Relaxed point defects in MgSi (P21/m)

Each is one defect in a periodic cell, named by the atoms that it adds and removes. Nearby atoms may have rearranged, and its site needn't be the most stable one. Unless it was free, the lattice is the bulk crystal's, which may come from another functional.

One interstitial O atom (Mg36OSi36), relaxed in LDA with the lattice free:
73
Lattice="10.3571 0 0.0048 0 10.6722 0 -6.7492 0 11.9185" pbc="T T T"
Mg 3.781 2.695 0.698
Mg 8.969 2.682 0.674
Mg 3.781 6.195 0.698
Mg 8.969 6.208 0.674
Mg 3.787 9.781 0.675
Mg 8.972 9.781 0.684
Si 1.172 2.691 1.523
Si 6.351 2.668 1.478
Si 1.172 6.199 1.523
Si 6.351 6.223 1.478
Si 1.171 9.781 1.508
Si 6.35 9.781 1.562
Si 2.383 0.889 2.487
Si 7.571 0.909 2.48
Si 2.395 4.445 2.526
Si 7.557 4.445 2.486
Si 2.383 8.002 2.487
Si 7.571 7.982 2.48
Mg -0.235 0.901 3.291
Mg 4.946 0.896 3.298
Mg -0.242 4.445 3.304
Mg 4.958 4.445 3.298
Mg -0.235 7.99 3.291
Mg 4.946 7.994 3.298
Mg 2.372 2.669 4.648
Mg 7.555 2.666 4.64
Mg 2.372 6.221 4.648
Mg 7.555 6.224 4.64
Mg 2.378 9.781 4.633
Mg 7.55 9.781 4.617
Si -0.176 2.669 5.491
Si 4.997 2.665 5.481
Si -0.176 6.221 5.491
Si 4.997 6.225 5.481
Si -0.195 9.781 5.463
Si 5.012 9.781 5.476
Si -1.384 0.892 6.44
Si 3.807 0.881 6.441
Si 3.787 4.445 6.429
Si -1.384 7.998 6.44
Si 3.807 8.009 6.441
Si -1.376 4.445 6.453
Mg 1.251 0.892 7.248
Mg 1.251 7.998 7.248
Mg -3.932 0.902 7.298
Mg -3.938 4.445 7.256
Mg 1.245 4.445 7.309
Mg -3.932 7.989 7.298
Mg -1.366 2.662 8.65
Mg 3.815 2.682 8.617
Mg -1.366 6.228 8.65
Mg 3.815 6.208 8.617
Mg -1.43 9.781 8.558
Mg 3.977 9.781 8.593
Si 1.208 2.618 9.43
Si -4.011 2.706 9.418
Si -4.011 6.185 9.418
Si 1.208 6.272 9.43
Si 1.417 9.781 9.394
Si -3.934 9.781 9.491
O -0.156 9.781 10.043
Si 2.501 0.904 10.439
Si -2.799 0.956 10.425
Si -2.765 4.445 10.428
Si 2.386 4.445 10.392
Si -2.799 7.934 10.425
Si 2.501 7.986 10.439
Mg -0.228 0.799 11.205
Mg -5.403 4.445 11.233
Mg -0.199 4.445 11.243
Mg -0.228 8.091 11.205
Mg -5.348 0.93 11.289
Mg -5.348 7.96 11.289
